Relaxed point defects in Ag2CdSnSeS3 (Cm)

Each is one defect in a periodic cell, named by the atoms that it adds and removes. Nearby atoms may have rearranged, and its site needn't be the most stable one. Unless it was free, the lattice is the bulk crystal's, which may come from another functional.

Fe in place of one Ag atom (Ag11Cd6FeS18Se6Sn6, charge -1, atomic moments summing to 2.2 μB), loosely relaxed in r2SCAN+rVV10:
48
Lattice="8.1808 -4.0459 -5.9978 -8.2478 4.0459 -6.0034 8.2143 8.0919 0.0028" pbc="T T T"
S 1.786 1.955 -10.826
S 6.135 6.166 -10.531
Cd 1.938 -0.015 -9.192
Sn 1.984 3.925 -9.112
Cd 6.081 4.076 -9.086
Sn 6.072 8.182 -9.093
S 4.044 0.018 -7.719
S 8.209 4.005 -7.662
S -0.027 4.107 -7.657
Se -4.155 3.99 -7.589
S 4.072 8.029 -7.636
Se 8.099 -0.07 -7.458
Se 12.179 4.041 -7.477
Se 4.028 4.126 -7.465
Se 8.126 8.046 -7.507
Se -0.11 8.121 -7.525
Fe 8.172 -2.102 -6.116
Ag 4.042 1.904 -6.055
Ag -0.02 2.181 -6.061
Ag 4.146 -1.816 -5.987
Ag 8.191 2.149 -5.976
Ag 8.243 5.867 -5.975
Ag -0.041 5.957 -5.955
Ag -4.17 6.137 -6.006
Ag 4.124 9.916 -6.007
Ag -0.021 10.304 -6.012
Ag 12.318 1.854 -5.914
Ag 4.126 6.253 -5.863
S 6.343 -2.021 -4.794
S 6.094 2.158 -4.568
S 2.042 9.964 -4.569
S 10.224 1.92 -4.537
S 2.014 1.95 -4.543
S -2.06 2.09 -4.534
S -2.125 5.995 -4.53
S 6.205 6.023 -4.473
S 2.008 6.127 -4.493
S 10.29 6.163 -4.53
Cd 6.212 0.004 -3.193
Sn 2.014 0.018 -3.061
Sn -2.119 4.04 -3.072
Cd 2.059 4.015 -3.06
Cd 10.266 4.016 -3.114
Sn 6.119 4.051 -3.053
Sn 2.004 8.079 -3.05
Cd 6.146 8.128 -3.022
S 4.166 4.043 -1.625
S 0.049 0.148 -1.531

Fe in place of one Ag atom (Ag11Cd6FeS18Se6Sn6, atomic moments summing to 2.9 μB), relaxed in r2SCAN+rVV10:
48
Lattice="8.1808 -4.0459 -5.9978 -8.2478 4.0459 -6.0034 8.2143 8.0919 0.0028" pbc="T T T"
S 1.831 2.08 -10.69
S 6.125 6.158 -10.546
Cd 1.991 -0.019 -9.169
Sn 1.929 4.012 -9.123
Cd 6.08 4.046 -9.116
Sn 6.121 8.122 -9.104
S 4.085 0.019 -7.697
S 8.199 4.027 -7.68
S -0.03 4.066 -7.695
S 4.14 8.076 -7.694
Se -4.181 3.985 -7.576
Se 3.939 4.056 -7.557
Se 12.159 4.059 -7.482
Se -0.101 8.095 -7.531
Se 8.126 8.087 -7.529
Se 8.104 -0.062 -7.427
Fe 8.176 -2.078 -6.026
Ag 4.104 -1.816 -5.974
Ag 4.056 1.887 -6.018
Ag 12.33 1.858 -5.977
Ag -0.01 2.194 -6.013
Ag 8.211 2.181 -5.997
Ag -0.021 5.917 -5.969
Ag 8.209 5.896 -5.99
Ag -4.165 6.115 -5.991
Ag 4.127 6.23 -5.97
Ag 4.129 9.917 -5.99
Ag -0.023 10.279 -6.037
S 6.284 -2.112 -4.71
S 10.248 1.926 -4.556
S 6.12 2.158 -4.578
S 2.036 9.985 -4.576
S 2.025 1.959 -4.533
S -2.056 2.076 -4.523
S -2.101 5.957 -4.533
S 6.167 6.025 -4.486
S 2.038 6.127 -4.521
S 10.25 6.173 -4.527
Cd 6.155 0.005 -3.202
Sn -2.087 4.018 -3.057
Cd 2.056 4.033 -3.051
Cd 10.273 4.039 -3.116
Sn 6.122 4.054 -3.062
Sn 1.999 8.079 -3.075
Sn 1.978 0.026 -3.045
Cd 6.157 8.113 -2.995
S 4.176 4.012 -1.625
S 0.045 0.179 -1.472

Fe in place of one Ag atom (Ag11Cd6FeS18Se6Sn6, charge +2, atomic moments summing to 4.5 μB), loosely relaxed in r2SCAN+rVV10:
48
Lattice="8.1808 -4.0459 -5.9978 -8.2478 4.0459 -6.0034 8.2143 8.0919 0.0028" pbc="T T T"
S 1.822 2.108 -10.683
S 6.124 6.128 -10.583
Cd 1.986 -0.061 -9.148
Cd 6.082 4.036 -9.106
Sn 1.911 4.105 -9.102
Sn 6.144 8.016 -9.093
S 4.066 0.033 -7.661
S 8.196 4.013 -7.675
S -0.036 4.057 -7.687
S 4.164 8.098 -7.723
Se 3.919 4.042 -7.57
Se -4.174 3.966 -7.535
Se 12.149 4.074 -7.464
Se -0.1 8.116 -7.521
Se 8.123 8.095 -7.526
Se 8.08 -0.086 -7.437
Fe 8.183 -2.095 -6.038
Ag 4.054 1.912 -5.984
Ag 12.325 1.858 -6.011
Ag -0.008 2.192 -6.012
Ag 8.22 2.187 -5.982
Ag -0.022 5.923 -5.98
Ag 8.203 5.889 -5.995
Ag -4.149 6.11 -5.969
Ag 4.116 6.237 -6.005
Ag 4.139 9.884 -5.963
Ag -0.009 10.306 -6.035
Ag 4.108 -1.817 -5.948
S 6.295 -2.137 -4.677
S 10.262 1.952 -4.577
S 6.121 2.153 -4.583
S 2.044 9.987 -4.586
S 2.005 1.967 -4.521
S -2.036 2.068 -4.52
S -2.09 5.936 -4.523
S 6.154 6.007 -4.514
S 2.036 6.14 -4.535
S 10.238 6.206 -4.519
Cd 6.151 0.052 -3.168
Sn 2.072 0.052 -3.064
Sn -2.171 3.992 -3.079
Cd 2.118 4.062 -3.078
Sn 6.129 4.051 -3.065
Cd 10.263 4.056 -3.108
Sn 1.993 8.086 -3.074
Cd 6.077 8.08 -3.041
S 4.187 3.991 -1.615
S 0.064 0.187 -1.53

Mn in place of one Ag atom (Ag11Cd6MnS18Se6Sn6, charge +4, atomic moments summing to 3.8 μB), loosely relaxed in r2SCAN+rVV10:
48
Lattice="8.1808 -4.0459 -5.9978 -8.2478 4.0459 -6.0034 8.2143 8.0919 0.0028" pbc="T T T"
S 1.921 2.102 -10.619
S 6.109 6.127 -10.581
Cd 1.994 -0.026 -9.114
Cd 6.099 4.025 -9.1
Sn 1.938 4.063 -9.109
Sn 6.121 8.061 -9.104
S 4.094 0.016 -7.652
S -0.005 4.049 -7.657
S 8.218 4.045 -7.662
S 4.153 8.088 -7.685
Se 8.082 -0.01 -7.491
Se -4.2 4.009 -7.516
Se 3.945 4.048 -7.54
Se 12.169 4.057 -7.485
Se -0.121 8.093 -7.515
Se 8.101 8.09 -7.507
Mn 8.195 -2.119 -6.028
Ag 4.093 -1.844 -5.979
Ag 4.074 1.891 -5.991
Ag 12.299 1.859 -5.987
Ag -0.006 2.184 -5.995
Ag 8.201 2.206 -5.979
Ag -0.022 5.921 -5.99
Ag 8.194 5.896 -5.991
Ag -4.115 6.183 -5.991
Ag 4.09 6.235 -5.995
Ag 4.117 9.908 -5.982
Ag -0.01 10.274 -5.997
S 6.215 -2.122 -4.619
S 2.024 1.961 -4.555
S 10.242 1.961 -4.573
S -2.058 2.075 -4.553
S 6.13 2.121 -4.581
S 6.139 6.005 -4.551
S 2.031 6.135 -4.559
S 2.043 10.021 -4.585
S -2.069 5.953 -4.542
S 10.229 6.179 -4.538
Sn 2.035 0.023 -3.077
Cd 6.153 0.021 -3.126
Sn -2.122 4.014 -3.081
Cd 2.069 4.056 -3.077
Sn 6.126 4.054 -3.086
Cd 10.255 4.065 -3.091
Sn 2 8.085 -3.094
Cd 6.119 8.078 -3.06
S 0.061 0.076 -1.592
S 4.174 4.026 -1.631

Mn in place of one Ag atom (Ag11Cd6MnS18Se6Sn6, charge +2, atomic moments summing to 3.7 μB), loosely relaxed in r2SCAN+rVV10:
48
Lattice="8.1808 -4.0459 -5.9978 -8.2478 4.0459 -6.0034 8.2143 8.0919 0.0028" pbc="T T T"
S 1.903 2.109 -10.61
S 6.122 6.136 -10.576
Cd 1.998 -0.036 -9.116
Cd 6.092 4.029 -9.11
Sn 1.934 4.076 -9.094
Sn 6.119 8.054 -9.089
S 4.093 0.015 -7.66
S 8.203 4.029 -7.671
S -0.015 4.061 -7.669
S 4.148 8.091 -7.7
Se 3.944 4.046 -7.559
Se 8.086 -0.021 -7.5
Se -4.204 3.992 -7.539
Se 12.161 4.066 -7.492
Se -0.108 8.099 -7.528
Se 8.106 8.093 -7.519
Mn 8.194 -2.117 -6.024
Ag 4.11 -1.842 -5.956
Ag 4.081 1.9 -5.988
Ag 12.321 1.866 -5.995
Ag -0.007 2.189 -5.996
Ag 8.217 2.189 -5.975
Ag -0.019 5.932 -5.972
Ag 8.195 5.897 -5.993
Ag -4.141 6.136 -5.973
Ag 4.104 6.226 -5.992
Ag 4.111 9.906 -5.968
Ag -0.01 10.292 -6.024
S 6.228 -2.126 -4.61
S 10.257 1.952 -4.571
S 6.133 2.132 -4.574
S 2.032 10.009 -4.576
S 2.026 1.963 -4.549
S -2.058 2.082 -4.547
S -2.082 5.947 -4.54
S 6.143 5.995 -4.537
S 2.036 6.142 -4.548
S 10.232 6.189 -4.542
Sn 2.038 0.029 -3.08
Cd 6.149 0.031 -3.132
Sn -2.133 4.014 -3.078
Cd 2.088 4.059 -3.079
Sn 6.123 4.051 -3.069
Cd 10.261 4.064 -3.107
Sn 1.993 8.083 -3.079
Cd 6.096 8.079 -3.07
S 0.052 0.101 -1.611
S 4.176 4.008 -1.627

Mn in place of one Ag atom (Ag11Cd6MnS18Se6Sn6, atomic moments summing to 3.8 μB), loosely relaxed in r2SCAN+rVV10:
48
Lattice="8.1808 -4.0459 -5.9978 -8.2478 4.0459 -6.0034 8.2143 8.0919 0.0028" pbc="T T T"
S 1.881 2.019 -10.688
S 6.133 6.159 -10.557
Cd 1.982 -0.053 -9.16
Sn 1.963 4.021 -9.081
Cd 6.091 4.048 -9.096
Sn 6.114 8.06 -9.068
S 4.064 0.011 -7.675
S 8.202 4.013 -7.671
S -0.036 4.095 -7.653
S 4.13 8.092 -7.704
Se 8.084 -0.037 -7.483
Se -4.173 3.973 -7.528
Se 12.178 4.044 -7.499
Se 4.01 4.122 -7.504
Se -0.103 8.111 -7.53
Se 8.114 8.082 -7.516
Ag 4.056 1.925 -6.055
Mn 8.167 -2.149 -6.012
Ag 4.13 -1.851 -5.995
Ag 12.32 1.863 -5.965
Ag -0.005 2.204 -6.032
Ag 8.199 2.171 -5.966
Ag -0.039 5.947 -5.958
Ag 8.242 5.873 -5.991
Ag -4.147 6.151 -6.037
Ag 4.126 9.9 -5.968
Ag -0.016 10.309 -6.044
Ag 4.12 6.283 -5.936
S 6.215 -2.113 -4.578
S 10.249 1.938 -4.559
S 2.029 1.963 -4.554
S 6.102 2.137 -4.565
S 10.271 6.17 -4.555
S 2.029 9.967 -4.577
S -2.046 2.094 -4.536
S -2.116 5.98 -4.534
S 6.182 5.995 -4.523
S 2.027 6.141 -4.531
Sn 2.039 0.022 -3.071
Cd 6.16 0.05 -3.112
Sn -2.14 4.033 -3.079
Cd 2.067 4.034 -3.088
Sn 6.128 4.047 -3.069
Cd 10.253 4.044 -3.14
Sn 1.995 8.072 -3.062
Cd 6.112 8.094 -3.075
S 0.012 0.121 -1.592
S 4.169 4.044 -1.645

Mn in place of one Ag atom (Ag11Cd6MnS18Se6Sn6, charge -2, atomic moments summing to 3.8 μB), loosely relaxed in r2SCAN+rVV10:
48
Lattice="8.1808 -4.0459 -5.9978 -8.2478 4.0459 -6.0034 8.2143 8.0919 0.0028" pbc="T T T"
S 1.799 1.593 -10.891
S 6.168 6.214 -10.575
Cd 1.986 -0.147 -9.137
Sn 2.188 3.816 -9.084
Cd 6.042 4.112 -9.068
Sn 6.117 8.098 -9.076
Sn 6.118 0.167 -9.044
S 4.111 8.153 -7.757
S 8.2 3.985 -7.659
S 4.015 -0.004 -7.65
Se -4.193 3.962 -7.59
S 0.024 4.104 -7.638
Se 12.185 3.973 -7.491
Se -0.077 8.096 -7.537
Se 8.085 8.096 -7.494
Se 8.276 -0.105 -7.29
Se 4.236 4.352 -7.259
Ag 4.048 2.013 -6.198
Mn 8.115 -2.277 -6.119
Ag -4.245 6.162 -6.07
Ag 0.02 10.294 -6.066
Ag 4.129 -1.896 -6.037
Ag -0.039 2.25 -5.991
Ag 8.209 5.868 -6.017
Ag 4.117 9.91 -5.963
Ag 12.271 1.798 -5.853
Ag 8.173 2.168 -5.904
Ag -0.092 5.916 -5.943
Ag 4.1 6.525 -5.812
S 6.192 -2.106 -4.597
S 2.05 1.992 -4.571
S -2.218 6.199 -4.644
S 10.247 6.245 -4.579
S 2.013 9.863 -4.558
S 10.22 1.976 -4.485
S 6.049 2.104 -4.54
S -2.101 2.156 -4.537
S 6.207 5.997 -4.49
S 1.986 6.087 -4.503
Cd 10.233 4.086 -3.206
Cd 6.044 8.155 -3.163
Cd 6.253 0.031 -3.078
Sn 2.046 0.069 -3.115
Sn 6.149 4.03 -3.072
Cd 2.067 4.011 -3.022
Sn 1.986 7.999 -3.03
S -0.005 -0.002 -1.764
S 4.205 4.082 -1.644

Mn in place of one Ag atom (Ag11Cd6MnS18Se6Sn6, charge -4, atomic moments summing to 2.3 μB), loosely relaxed in r2SCAN+rVV10:
48
Lattice="8.1808 -4.0459 -5.9978 -8.2478 4.0459 -6.0034 8.2143 8.0919 0.0028" pbc="T T T"
S 1.853 1.891 -10.689
S 6.132 6.332 -10.454
Cd 5.958 4.195 -9.151
Cd 2.012 -0.11 -9.116
Cd 2.202 7.842 -9.145
Sn 6.076 8.333 -8.916
Sn 1.864 3.733 -8.802
S 4.256 -0.002 -7.896
S 8.115 3.931 -7.734
Se 12.135 3.926 -7.567
Se 0.043 8.193 -7.564
S -0.268 4.163 -7.497
Se 8.357 0.014 -7.377
Se 4.093 4.126 -7.352
S 4.058 7.881 -7.447
Se 8.234 7.942 -7.402
Ag -4.384 6.159 -6.306
Ag 4.452 -1.832 -6.239
Ag 4.216 1.75 -6.153
Ag 3.991 10.075 -6.248
Mn 8.195 -1.972 -5.989
Ag 0.026 2.134 -5.971
Ag -0.002 10.34 -6.001
Ag 8.26 2.251 -5.858
Ag 8.538 5.692 -5.927
Ag -0.185 6.113 -5.891
Ag 12.299 1.915 -5.773
Ag 4.207 6.15 -5.626
S 2.175 1.984 -4.694
S -2.2 2.067 -4.726
S 10.701 5.728 -4.71
S -2.388 6.253 -4.72
S 6.341 -1.737 -4.628
S 2.026 9.922 -4.561
S 6.15 2.214 -4.477
S 1.945 6.073 -4.525
S 6.393 6.076 -4.485
S 10.22 1.633 -4.406
Sn 1.472 -0.232 -3.491
Sn -1.868 4.169 -3.333
Cd 2.162 3.887 -3.106
Sn 1.937 8.012 -3.079
Cd 6.114 8.267 -3.079
Cd 5.899 0.142 -2.955
Sn 6.233 4.145 -3.037
Se 3.592 -0.019 -1.767
S 4.252 4.215 -1.665
S -0.364 0.251 -1.28

Mn in place of one Ag atom (Ag11Cd6MnS18Se6Sn6, charge -3, atomic moments summing to 3.1 μB), loosely relaxed in r2SCAN+rVV10:
48
Lattice="8.1808 -4.0459 -5.9978 -8.2478 4.0459 -6.0034 8.2143 8.0919 0.0028" pbc="T T T"
S 1.851 1.896 -10.928
S 6.128 6.234 -10.424
Cd 1.764 -0.035 -9.266
Cd 6.065 4.153 -9.077
Cd 2.085 7.821 -9.054
Sn 2.053 3.732 -8.994
Sn 5.814 8.469 -9.044
S 3.987 0.089 -7.881
Se 8.107 0.146 -7.726
S 8.201 4.007 -7.654
Se -4.091 4.086 -7.623
S 0.005 4.085 -7.596
Se 12.134 3.983 -7.48
Se 8.075 7.997 -7.521
Se -0.087 8.196 -7.489
Se 4.118 4.098 -7.35
S 3.89 7.803 -7.353
Mn 8.19 -1.904 -6.25
Ag 4.1 -1.775 -6.163
Ag 4.124 9.99 -6.247
Ag 0.026 2.075 -6.085
Ag -4.132 6.255 -6.09
Ag 4.03 1.818 -6.03
Ag 8.391 5.909 -5.987
Ag -0.033 6.006 -6.016
Ag 8.207 2.198 -5.893
Ag -0.021 10.356 -5.881
Ag 12.351 1.867 -5.763
Ag 4.243 6.087 -5.596
S 6.293 -1.488 -5.067
S -2.1 2.136 -4.608
S 10.448 5.819 -4.57
S -2.123 6.069 -4.577
S 2.105 9.944 -4.584
S 10.191 1.696 -4.497
S 2.019 1.784 -4.533
S 6.093 2.307 -4.527
S 1.976 6.115 -4.508
S 6.375 6.124 -4.416
Cd 6.293 0.122 -3.189
Cd 2.134 3.91 -3.231
Sn -2.182 4.09 -3.194
Sn 1.972 8.063 -3.064
Sn 1.957 -0.255 -3.035
Sn 6.153 4.167 -3.004
Cd 6.076 8.241 -3.013
S 4.136 4.182 -1.666
S -0.141 0.166 -1.471

Mn in place of one Ag atom (Ag11Cd6MnS18Se6Sn6, charge -1, atomic moments summing to 3.1 μB), loosely relaxed in r2SCAN+rVV10:
48
Lattice="8.1808 -4.0459 -5.9978 -8.2478 4.0459 -6.0034 8.2143 8.0919 0.0028" pbc="T T T"
S 1.857 1.942 -10.808
S 6.135 6.167 -10.526
Cd 1.932 -0.031 -9.189
Sn 2 3.939 -9.064
Cd 6.086 4.091 -9.089
Sn 6.061 8.188 -9.04
S 4.043 0.029 -7.722
S 8.213 4.001 -7.668
Se -4.147 3.986 -7.57
S -0.056 4.097 -7.638
S 4.017 8.006 -7.583
Se 8.088 0.024 -7.54
Se 12.176 4.017 -7.489
Se 8.18 8.025 -7.471
Se -0.127 8.142 -7.501
Se 4.08 4.124 -7.427
Mn 8.175 -2.095 -6.137
Ag 4.039 1.908 -6.05
Ag -0.005 2.157 -6.076
Ag 4.068 -1.842 -6.036
Ag 8.264 5.848 -5.978
Ag -0.045 5.966 -5.984
Ag -4.123 6.16 -6.031
Ag 4.147 9.907 -6.003
Ag -0.018 10.333 -5.978
Ag 12.323 1.852 -5.892
Ag 8.185 2.184 -5.932
Ag 4.139 6.232 -5.834
S 6.25 -1.968 -4.802
S 6.082 2.167 -4.551
S 2.055 9.965 -4.57
S 2.015 1.938 -4.539
S 10.221 1.924 -4.536
S -2.044 2.1 -4.54
S -2.111 5.996 -4.524
S 6.221 6.007 -4.485
S 1.997 6.136 -4.523
S 10.281 6.136 -4.496
Cd 6.212 0.014 -3.191
Sn 2.064 0.006 -3.076
Sn -2.156 4.043 -3.096
Cd 2.08 4.034 -3.104
Cd 10.248 3.984 -3.08
Sn 1.998 8.074 -3.062
Cd 6.106 8.111 -3.066
Sn 6.116 4.057 -3.04
S 0.053 0.072 -1.645
S 4.148 4.063 -1.632

Mn in place of one Ag atom (Ag11Cd6MnS18Se6Sn6, charge +3, atomic moments summing to 4.5 μB), relaxed in r2SCAN+rVV10:
48
Lattice="8.1808 -4.0459 -5.9978 -8.2478 4.0459 -6.0034 8.2143 8.0919 0.0028" pbc="T T T"
S 1.916 2.104 -10.621
S 6.107 6.126 -10.581
Cd 2 -0.035 -9.119
Cd 6.105 4.027 -9.101
Sn 1.933 4.064 -9.104
Sn 6.122 8.059 -9.103
S 4.087 0.016 -7.65
S 8.22 4.036 -7.666
S -0.013 4.054 -7.664
S 4.157 8.086 -7.692
Se 3.944 4.053 -7.556
Se 8.084 -0.017 -7.501
Se -4.197 4.005 -7.522
Se 12.166 4.057 -7.497
Se -0.12 8.097 -7.527
Se 8.106 8.089 -7.52
Mn 8.195 -2.115 -6.026
Ag 4.103 -1.854 -5.965
Ag 4.082 1.908 -5.989
Ag 12.291 1.867 -5.983
Ag 0.008 2.181 -5.996
Ag 8.198 2.19 -5.97
Ag -0.026 5.933 -5.98
Ag 8.192 5.896 -5.985
Ag -4.121 6.178 -5.986
Ag 4.083 6.229 -5.988
Ag 4.123 9.904 -5.973
Ag -0.011 10.271 -5.994
S 6.222 -2.121 -4.617
S 2.029 1.944 -4.554
S 10.24 1.96 -4.569
S -2.052 2.089 -4.553
S 6.127 2.133 -4.579
S 2.029 6.13 -4.555
S 2.042 10.012 -4.586
S -2.076 5.951 -4.54
S 6.136 6.015 -4.549
S 10.231 6.177 -4.538
Sn 2.039 0.016 -3.071
Cd 6.148 0.03 -3.129
Sn -2.136 4.016 -3.075
Cd 2.076 4.043 -3.083
Sn 6.123 4.063 -3.084
Cd 10.261 4.065 -3.09
Sn 2 8.083 -3.09
Cd 6.118 8.092 -3.063
S 0.061 0.081 -1.596
S 4.175 4.027 -1.637

Mn in place of one Ag atom (Ag31Cd16MnS48Se16Sn16, charge +1, atomic moments summing to 4.5 μB), relaxed in r2SCAN+rVV10:
128
Lattice="0 16.1838 0 -16.4285 0 -0.0056 -8.1473 8.0919 11.9984" pbc="T T T"
Ag -8.176 1.839 0.029
Ag -12.342 2.101 0.025
Ag -4.035 2.18 0.018
Ag -12.254 5.888 0.001
Ag -4.089 5.911 0.005
Ag -16.38 6.282 0.027
Ag -16.387 9.928 0.001
Ag -8.166 9.924 0.016
Ag -12.283 10.258 0.005
Ag -4.065 10.264 0.005
Ag -12.26 13.914 0.021
Ag -4.067 13.949 0.015
S -10.282 1.934 1.43
S -1.944 1.942 1.404
S -14.493 2.112 1.387
S -6.125 2.122 1.433
S -14.346 5.99 1.436
S -10.243 6.167 1.449
S -2.049 6.181 1.442
S -14.362 14.048 1.426
S -6.143 14.065 1.446
S -2.018 14.237 1.432
S -10.24 14.256 1.44
S -6.152 5.984 1.452
S -10.254 10.026 1.451
S -2.034 10.019 1.455
S -14.363 10.203 1.45
S -6.137 10.207 1.453
Sn -6.188 4.048 2.91
Sn -14.44 4.069 2.899
Cd -10.285 4.05 2.873
Cd -2.085 4.088 2.891
Cd -14.381 8.1 2.899
Sn -10.292 8.095 2.919
Cd -6.156 8.097 2.899
Sn -2.079 8.097 2.932
Sn -14.402 12.13 2.918
Cd -10.283 12.14 2.886
Sn -6.179 12.137 2.919
Cd -2.057 12.12 2.897
Cd -14.374 16.137 2.869
Sn -2.019 16.148 2.903
Sn -10.289 16.186 2.903
Cd -6.169 16.179 2.869
S -8.165 4.031 4.302
S -16.394 4.054 4.308
S -12.261 8.06 4.323
S -4.045 8.083 4.337
S -16.37 12.145 4.317
S -8.157 12.136 4.31
S -12.269 16.195 4.294
S -4.011 16.229 4.259
Se -12.433 3.988 4.439
Se -4.19 4.026 4.482
Se -16.504 8.08 4.482
Se -8.291 8.08 4.479
Se -12.403 12.13 4.48
Se -4.179 12.155 4.486
Se -16.474 16.171 4.48
Se -8.29 16.176 4.466
Ag -16.353 5.892 6.027
Ag -8.146 5.874 5.981
Ag -12.226 6.158 5.981
Ag -4.09 6.195 6.019
Ag -12.237 9.921 5.996
Ag -20.463 9.951 5.996
Ag -16.352 10.265 5.992
Ag -8.144 10.26 5.976
Ag -16.344 13.967 6.037
Ag -8.124 13.973 5.997
Ag -12.221 14.319 5.985
Ag -20.449 14.37 5.957
Ag -20.451 18.001 6.027
Ag -12.232 18.003 6.034
Ag -8.137 18.348 5.987
Ag -16.35 18.366 5.994
S -18.455 5.978 7.436
S -14.31 6.165 7.439
S -14.318 10.024 7.442
S -18.434 10.204 7.443
S -18.442 14.059 7.445
S -14.3 14.253 7.443
S -6.093 14.266 7.436
S -14.324 18.12 7.441
S -6.112 18.123 7.447
S -18.419 18.297 7.442
S -10.203 18.308 7.447
S -10.206 5.991 7.468
S -6.163 6.198 7.493
S -6.121 10.044 7.456
S -10.207 10.179 7.459
S -10.2 14.057 7.457
Cd -18.434 8.088 8.876
Sn -14.359 8.093 8.91
Cd -10.257 8.077 8.929
Sn -6.121 8.135 8.943
Sn -18.466 12.127 8.916
Cd -14.368 12.134 8.88
Sn -10.299 12.117 8.899
Cd -6.049 12.16 8.869
Cd -18.456 16.175 8.88
Sn -14.368 16.186 8.908
Cd -10.257 16.19 8.885
Sn -6.144 16.191 8.917
Sn -18.466 20.23 8.905
Cd -14.354 20.236 8.882
Sn -10.256 20.231 8.923
Cd -6.13 20.233 8.892
S -16.328 8.099 10.311
S -20.421 12.101 10.346
S -12.24 12.135 10.323
S -16.337 16.184 10.306
S -8.126 16.186 10.306
S -20.441 20.211 10.3
S -12.231 20.22 10.31
S -8.105 8.233 10.416
Se -20.555 8.045 10.483
Se -12.377 8.08 10.502
Se -16.472 12.123 10.48
Se -8.244 12.174 10.47
Se -20.579 16.175 10.476
Se -12.37 16.186 10.472
Se -16.473 20.217 10.473
Se -8.254 20.232 10.486
Mn -8.16 10.123 11.942
Ag -16.321 14.314 11.982
Ag -24.532 22.413 11.954
Ag -16.314 22.395 11.977

Pt in place of one Ag atom (Ag11Cd6PtS18Se6Sn6, charge +3), loosely relaxed in r2SCAN+rVV10:
48
Lattice="8.1808 -4.0459 -5.9978 -8.2478 4.0459 -6.0034 8.2143 8.0919 0.0028" pbc="T T T"
S 1.761 2.078 -10.684
S 6.169 6.188 -10.563
Cd 2.007 -0.021 -9.121
Sn 1.901 4.04 -9.112
Cd 6.076 4.057 -9.13
Sn 6.135 8.101 -9.057
S 8.177 3.935 -7.661
S 4.145 8.086 -7.675
S 4.108 0.003 -7.635
S 0.006 4.126 -7.604
Se 3.937 4.054 -7.586
Se -4.24 4.007 -7.528
Se 12.163 4.058 -7.526
Se 8.127 8.08 -7.486
Se -0.112 8.262 -7.425
Se 8.082 -0.245 -7.296
Pt 8.082 -2.456 -6.115
Ag -0.077 10.635 -6.122
Ag 4.226 -1.886 -5.956
Ag 4.185 1.933 -6.019
Ag 8.237 2.131 -5.99
Ag 0.016 2.191 -6.007
Ag 8.215 5.846 -6.028
Ag 4.082 6.202 -5.987
Ag 4.036 9.92 -5.97
Ag 12.339 1.919 -5.948
Ag -0.019 5.998 -5.939
Ag -4.192 6.111 -5.893
S 6.314 -2.037 -4.572
S 2.09 2.009 -4.605
S -2.076 2.129 -4.606
S 6.153 5.948 -4.575
S 10.309 6.121 -4.621
S 1.952 10.012 -4.582
S 10.258 1.955 -4.542
S 6.165 2.146 -4.511
S -2.107 5.939 -4.516
S 2.032 6.092 -4.495
Sn 2.156 0.023 -3.242
Cd 5.972 8.09 -3.239
Cd 10.241 4.058 -3.061
Sn 1.967 8.081 -3.092
Cd 6.173 0.068 -3.047
Sn -2.116 3.979 -3.046
Cd 2.099 4.006 -2.99
Sn 6.123 4.068 -3.013
S 0.055 0.168 -1.857
S 4.193 4.01 -1.54

Pt in place of one Ag atom (Ag11Cd6PtS18Se6Sn6, charge +1), loosely relaxed in r2SCAN+rVV10:
48
Lattice="8.1808 -4.0459 -5.9978 -8.2478 4.0459 -6.0034 8.2143 8.0919 0.0028" pbc="T T T"
S 1.856 2.152 -10.6
S 6.107 6.202 -10.502
Cd 1.973 0.032 -9.188
Sn 2.056 4.013 -9.086
Cd 6.168 4.016 -9.099
Sn 6.112 8.156 -9.03
S 4.05 0.017 -7.662
S 8.228 3.885 -7.6
Se 12.2 4.039 -7.572
S 0.126 4.122 -7.609
S 4.128 8.164 -7.644
Se -4.101 4.042 -7.541
Se 4.06 4.131 -7.53
Se 8.114 8.075 -7.487
Se -0.144 8.3 -7.443
Se 7.989 -0.374 -7.291
Pt 7.548 -2.647 -6.422
Ag -0.442 10.72 -6.239
Ag 4.192 -1.901 -6.032
Ag 4.145 1.948 -6.036
Ag 12.303 1.898 -5.973
Ag 8.243 1.989 -5.983
Ag -0.007 2.188 -6.017
Ag 8.227 5.846 -6.035
Ag 0.037 6.054 -6.02
Ag 4.006 6.295 -5.953
Ag 3.88 10.003 -5.915
Ag -4.151 6.159 -5.842
S 6.255 -2.043 -4.587
S 2.071 1.993 -4.577
S -2.135 2.175 -4.642
S 6.135 5.929 -4.608
S 10.309 6.129 -4.599
S 1.788 10.003 -4.573
S 10.267 1.96 -4.487
S 6.158 2.158 -4.513
S -2.011 5.925 -4.49
S 2.005 6.07 -4.431
Cd 5.965 8.108 -3.339
Sn 2.268 0.008 -3.216
Cd 6.326 0.08 -3.075
Cd 10.241 4.072 -3.053
Sn 1.968 8.09 -3.08
Sn -2.148 3.985 -3.031
Sn 6.098 4.082 -3.035
Cd 2.038 3.965 -2.948
S 0.068 0.063 -2.05
S 4.174 3.993 -1.559
